Relaxed structures: Pmmn Cu3Sn(001) on Im-3m W(110)

3 cells of Cu3Sn(001) on 10 of W(110), with [100] along [1-10]; the film is strained by +4.3% and −3.6% in the plane and −0.3% along its normal. The learned potential PET-MAD placed the film on the substrate, for up to three pairs of terminations. DFT then relaxed up to 6 Å on each side of the interface, with the rest of the substrate held and the rest of the film rigid, and the same atoms of each slab alone.

The interface (54 Cu, 18 Sn and 60 W atoms), relaxed in r2SCAN+rVV10:
132
Lattice="-3.6475 2.5792 0 -9.1188 -12.8959 0 0 0 40.32" pbc="T T F"
W -10.942 -11.604 7.325
W -8.206 -11.604 7.325
W -9.118 -9.024 7.325
W -6.382 -9.024 7.325
W -7.294 -6.445 7.325
W -4.559 -6.445 7.325
W -5.47 -3.866 7.325
W -2.735 -3.866 7.325
W -3.647 -1.287 7.325
W -0.911 -1.287 7.325
W -9.118 -12.895 9.477
W -10.03 -10.315 9.477
W -7.294 -10.315 9.477
W -8.206 -7.736 9.477
W -5.47 -7.736 9.477
W -6.382 -5.157 9.477
W -3.646 -5.157 9.477
W -4.558 -2.578 9.477
W -1.822 -2.578 9.477
W -2.734 0.001 9.477
W -8.207 -11.606 11.705
W -9.119 -9.027 11.705
W -6.383 -9.027 11.705
W -7.295 -6.448 11.705
W -4.559 -6.448 11.705
W -5.471 -3.869 11.705
W -2.736 -3.869 11.705
W -3.647 -1.29 11.705
W -0.912 -1.29 11.705
W -1.824 1.29 11.705
W -10.039 -10.312 13.941
W -7.299 -10.314 13.946
W -8.207 -7.738 13.943
W -9.116 -5.163 13.938
W -6.38 -5.161 13.94
W -7.29 -2.581 13.938
W -4.559 -2.579 13.942
W -1.828 -2.577 13.946
W -2.743 0.006 13.941
W -0.008 0.006 13.941
W -8.217 -11.591 16.178
W -9.124 -9.015 16.183
W -10.03 -6.455 16.182
W -7.289 -6.451 16.174
W -8.198 -3.875 16.156
W -5.466 -3.874 16.174
W -6.377 -1.288 16.182
W -3.66 -1.289 16.183
W -0.93 -1.285 16.178
W -1.845 1.304 16.162
W -10.032 -10.289 18.357
W -7.32 -10.279 18.437
W -8.197 -7.774 18.414
W -6.35 -5.182 18.379
W -9.09 -5.122 18.357
W -7.32 -2.618 18.357
W -4.523 -2.577 18.414
W -1.868 -2.568 18.437
W -2.763 -0.008 18.357
W -0.052 0.036 18.354
Cu -8.876 -11.271 20.63
Cu -10.132 -8.915 20.613
Cu -7.588 -4.307 20.598
Cu -1.452 -0.77 20.63
Cu -4.091 -0.372 20.613
Sn -2.354 1.665 20.641
Cu -6.457 -6.652 20.695
Sn -9.046 -6.52 20.744
Cu -5 -4.591 20.696
Sn -5.987 -2.194 20.744
Cu -7.844 -9.027 21.026
Cu -3.223 -2.491 21.023
Cu -11.014 -9.917 22.813
Cu -7.742 -5.755 22.843
Cu -6.274 -3.679 22.843
Cu -0.83 0.587 22.77
Cu -3.44 0.793 22.813
Cu -9.432 -7.893 22.875
Cu -4.82 -1.374 22.875
Cu -6.789 -8.105 23.241
Cu -3.739 -3.794 23.237
Sn -5.2 -5.995 23.413
Sn -8.43 -10.231 23.5
Sn -2.283 -1.54 23.499
Sn -8.652 -6.773 25.12
Sn -5.618 -2.481 25.119
Sn -2.571 1.817 25.09
Cu -10.201 -8.918 25.255
Cu -7.115 -4.642 25.26
Cu -4.112 -0.307 25.254
Cu -9.115 -11.291 25.945
Cu -7.592 -9.136 25.945
Cu -6.075 -6.992 25.945
Cu -4.553 -4.838 25.945
Cu -3.036 -2.694 25.945
Cu -1.513 -0.539 25.945
Cu -10.935 -9.996 27.442
Cu -9.418 -7.853 27.441
Cu -7.895 -5.698 27.442
Cu -6.378 -3.554 27.441
Cu -4.856 -1.399 27.442
Cu -3.339 0.744 27.441
Cu -6.834 -8.066 28.14
Cu -3.794 -3.767 28.14
Cu -0.755 0.531 28.14
Sn -8.354 -10.214 28.314
Sn -5.314 -5.915 28.314
Sn -2.275 -1.617 28.314
Sn -8.657 -6.778 29.804
Sn -5.618 -2.479 29.804
Sn -2.578 1.819 29.804
Cu -10.181 -8.925 30.03
Cu -7.141 -4.627 30.03
Cu -4.101 -0.328 30.03
Cu -9.099 -11.268 30.648
Cu -7.608 -9.161 30.65
Cu -6.059 -6.969 30.648
Cu -4.568 -4.862 30.65
Cu -3.019 -2.671 30.648
Cu -1.528 -0.563 30.65
Cu -10.942 -10.018 32.194
Cu -9.402 -7.843 32.195
Cu -7.902 -5.719 32.194
Cu -6.363 -3.545 32.195
Cu -4.863 -1.42 32.194
Cu -3.323 0.754 32.195
Cu -6.827 -8.07 32.732
Cu -3.787 -3.772 32.732
Cu -0.748 0.527 32.732
Sn -8.35 -10.219 33.098
Sn -5.31 -5.92 33.098
Sn -2.271 -1.621 33.098

The strained slab of Pmmn Cu3Sn(001) alone (54 Cu and 18 Sn atoms), relaxed in r2SCAN+rVV10:
72
Lattice="-3.6475 2.5792 0 -9.1188 -12.8959 0 0 0 25.92" pbc="T T F"
Sn -8.672 -6.766 6.499
Sn -5.633 -2.467 6.499
Sn -2.593 1.831 6.499
Cu -10.192 -8.915 6.908
Cu -7.153 -4.617 6.908
Cu -4.113 -0.318 6.908
Cu -9.134 -11.287 7.458
Cu -7.603 -9.122 7.457
Cu -6.094 -6.989 7.458
Cu -4.564 -4.824 7.457
Cu -3.055 -2.69 7.458
Cu -1.524 -0.525 7.457
Cu -10.976 -10.022 8.962
Cu -9.41 -7.808 8.962
Cu -7.936 -5.723 8.962
Cu -6.371 -3.509 8.962
Cu -4.896 -1.425 8.962
Cu -3.331 0.789 8.962
Cu -6.85 -8.055 9.654
Cu -3.81 -3.756 9.654
Cu -0.77 0.542 9.654
Sn -8.369 -10.204 9.808
Sn -5.33 -5.906 9.808
Sn -2.29 -1.607 9.808
Sn -8.674 -6.765 11.353
Sn -5.634 -2.466 11.353
Sn -2.594 1.832 11.353
Cu -10.193 -8.915 11.485
Cu -7.154 -4.616 11.485
Cu -4.114 -0.317 11.485
Cu -9.131 -11.281 12.194
Cu -7.608 -9.127 12.194
Cu -6.091 -6.983 12.194
Cu -4.569 -4.828 12.194
Cu -3.052 -2.684 12.194
Cu -1.529 -0.529 12.194
Cu -10.951 -9.987 13.691
Cu -9.434 -7.843 13.69
Cu -7.911 -5.688 13.691
Cu -6.394 -3.545 13.69
Cu -4.872 -1.39 13.691
Cu -3.355 0.754 13.69
Cu -6.85 -8.056 14.389
Cu -3.81 -3.758 14.389
Cu -0.77 0.541 14.389
Sn -8.37 -10.204 14.563
Sn -5.33 -5.906 14.563
Sn -2.291 -1.607 14.563
Sn -8.673 -6.768 16.053
Sn -5.633 -2.47 16.053
Sn -2.594 1.829 16.053
Cu -10.197 -8.916 16.279
Cu -7.157 -4.617 16.279
Cu -4.117 -0.318 16.279
Cu -9.114 -11.258 16.897
Cu -7.623 -9.151 16.899
Cu -6.075 -6.96 16.897
Cu -4.584 -4.852 16.899
Cu -3.035 -2.661 16.897
Cu -1.544 -0.554 16.899
Cu -10.958 -10.008 18.443
Cu -9.418 -7.834 18.444
Cu -7.918 -5.709 18.443
Cu -6.379 -3.535 18.444
Cu -4.879 -1.411 18.443
Cu -3.339 0.764 18.444
Cu -6.843 -8.06 18.981
Cu -3.803 -3.762 18.981
Cu -0.763 0.537 18.981
Sn -8.366 -10.209 19.347
Sn -5.326 -5.91 19.347
Sn -2.287 -1.612 19.347
